Relaxed structures: Pm-3m NdCd(111) on P6/mmm CoSn(0001)

1 cell of NdCd(111) on 1 of CoSn(0001), with [1-10] along [11-20]; the film is strained by −3.2% and −3.2% in the plane and +3.5% along its normal. The learned potential PET-MAD placed the film on the substrate, for up to three pairs of terminations. DFT then relaxed up to 6 Å on each side of the interface, with the rest of the substrate held and the rest of the film rigid, and the same atoms of each slab alone.

The interface (6 Cd, 9 Co, 6 Nd and 9 Sn atoms), relaxed in r2SCAN+rVV10:
30
Lattice="5.2309 0 0 -2.6155 4.5301 0 0 0 38.4" pbc="T T F"
Sn 2.616 1.513 6.643
Sn 0 3.023 6.643
Sn 5.229 0 8.742
Co 2.614 0.002 8.78
Co -1.309 2.268 8.781
Co 1.306 2.264 8.78
Sn 2.617 1.511 10.86
Sn 0 3.023 10.861
Co -1.297 2.271 12.95
Co 1.3 2.272 12.949
Co 0.002 4.521 12.95
Sn 0.002 0.001 12.965
Sn 2.617 1.512 15.003
Sn 0.004 3.02 15.046
Co 2.623 0.015 17.084
Co 1.323 2.259 17.082
Co 3.916 2.254 17.084
Sn -2.608 4.529 17.377
Cd 2.609 1.514 19.246
Nd -0.01 3.026 19.499
Cd 5.213 0.008 21.137
Nd 2.605 1.513 22.39
Cd -0.018 3.026 23.418
Nd 5.209 0.008 24.555
Cd 2.594 1.518 25.698
Nd -0.024 3.023 26.869
Cd 5.202 0 28.245
Nd 2.585 1.507 29.302
Cd -0.035 3.012 30.377
Nd 2.581 4.519 31.611

The slab of P6/mmm CoSn(0001) alone (9 Co and 9 Sn atoms), relaxed in r2SCAN+rVV10:
18
Lattice="5.2309 0 0 -2.6155 4.5301 0 0 0 24" pbc="T T F"
Sn 2.616 1.513 6.656
Sn 0 3.023 6.656
Co 2.614 0.002 8.793
Sn 5.229 0 8.756
Co -1.309 2.268 8.794
Co 1.306 2.264 8.793
Sn 2.617 1.511 10.874
Sn 0 3.023 10.875
Sn 0.001 0.001 12.984
Co 2.617 0.001 12.962
Co -1.308 2.267 12.962
Co 1.308 2.265 12.962
Sn 2.615 1.511 15.049
Sn 0.001 3.02 15.049
Co 2.614 0 17.06
Co -1.31 2.269 17.06
Co 1.311 2.267 17.066
Sn -0.002 0.005 17.407

The strained slab of Pm-3m NdCd(111) alone (6 Cd and 6 Nd atoms), relaxed in r2SCAN+rVV10:
12
Lattice="5.2309 0 0 -2.6155 4.5301 0 0 0 25.92" pbc="T T F"
Cd 2.585 1.509 6.867
Nd -0.038 3.024 7.809
Cd 5.188 0.007 8.76
Nd 2.591 1.507 10.046
Cd -0.025 3.016 11.174
Nd 2.589 4.527 12.254
Cd 2.589 1.507 13.397
Nd -0.029 3.012 14.569
Cd 2.582 4.519 15.944
Nd 2.58 1.496 17.002
Cd -0.04 3.001 18.076
Nd 2.576 4.509 19.311

The interface (6 Cd, 9 Co, 6 Nd and 9 Sn atoms), relaxed in r2SCAN+rVV10:
30
Lattice="5.2309 0 0 -2.6155 4.5301 0 0 0 40.32" pbc="T T F"
Sn 0.001 3.019 7.214
Sn 0.001 0 8.987
Co 2.615 0.074 9.202
Co 1.374 2.226 9.203
Co 3.856 2.228 9.202
Sn 0.001 3.021 11.213
Sn 2.616 1.511 11.307
Sn 0 0 13.345
Co 2.615 0 13.345
Co -1.308 2.265 13.345
Co 1.308 2.265 13.345
Sn 2.614 1.51 15.423
Sn -0.001 3.02 15.452
Co 2.61 0.001 17.521
Co 1.304 2.265 17.53
Co 3.918 2.267 17.522
Sn 5.227 0.001 17.655
Sn 2.62 1.505 19.581
Nd 0.005 3.014 19.996
Cd 2.611 4.526 21.723
Nd 2.61 1.506 22.751
Cd -0.008 3.017 23.783
Nd 2.602 4.529 25.068
Cd 2.596 1.513 26.049
Nd -0.02 3.023 27.192
Cd 5.209 0.001 28.525
Nd 2.592 1.506 29.574
Cd -0.027 3.01 30.959
Nd 2.587 4.516 32.02
Cd 2.588 1.496 32.867

The slab of P6/mmm CoSn(0001) alone (9 Co and 9 Sn atoms), relaxed in r2SCAN+rVV10:
18
Lattice="5.2309 0 0 -2.6155 4.5301 0 0 0 25.6" pbc="T T F"
Sn 0.001 3.019 6.669
Sn 0.001 0 8.442
Co 2.615 0.074 8.657
Co 1.374 2.226 8.658
Co 3.856 2.228 8.657
Sn 0.001 3.021 10.668
Sn 2.616 1.511 10.762
Sn 0 0 12.8
Co 2.615 0 12.8
Co -1.308 2.265 12.8
Co 1.308 2.265 12.8
Sn 0.002 3.019 14.836
Sn 2.615 1.51 14.931
Co -1.229 2.31 16.941
Co 1.228 2.311 16.947
Co 0.001 4.439 16.941
Sn -2.614 4.53 17.174
Sn 2.618 1.508 18.916

The strained slab of Pm-3m NdCd(111) alone (6 Cd and 6 Nd atoms), relaxed in r2SCAN+rVV10:
12
Lattice="5.2309 0 0 -2.6155 4.5301 0 0 0 25.92" pbc="T T F"
Nd -0.065 3.038 6.978
Cd 5.17 0.016 8.033
Nd 2.571 1.516 9.183
Cd -0.028 3.017 10.255
Nd 5.197 0 11.5
Cd 2.579 1.511 12.476
Nd -0.036 3.021 13.618
Cd 2.577 4.529 14.951
Nd 2.575 1.504 16.001
Cd -0.044 3.008 17.386
Nd 2.571 4.514 18.446
Cd 2.572 1.494 19.293

The interface (6 Cd, 9 Co, 6 Nd and 9 Sn atoms), relaxed in r2SCAN+rVV10:
30
Lattice="5.2309 0 0 -2.6155 4.5301 0 0 0 40.32" pbc="T T F"
Sn 2.616 1.513 7.422
Sn 0 3.023 7.421
Sn 5.229 0 9.521
Co 2.614 0.002 9.559
Co -1.309 2.268 9.56
Co 1.306 2.264 9.559
Sn 2.617 1.511 11.639
Sn 0 3.023 11.64
Co -1.283 2.275 13.733
Co 1.288 2.277 13.734
Co 0.004 4.505 13.733
Sn -2.612 4.529 13.757
Sn 2.618 1.508 15.749
Sn 0.002 3.018 15.889
Co 2.614 0.091 17.869
Co 1.389 2.215 17.871
Co 3.843 2.218 17.868
Sn 2.616 4.527 18.3
Nd -0.001 3.016 19.996
Cd 2.614 4.523 21.553
Nd 2.616 1.501 22.359
Cd 0.006 3.007 23.483
Nd 2.622 4.516 24.757
Cd 2.622 1.497 25.726
Nd 0.006 3.007 26.869
Cd 2.619 4.515 28.202
Nd 2.618 1.49 29.251
Cd -0.001 2.993 30.636
Nd 2.613 4.5 31.697
Cd 2.615 1.48 32.544
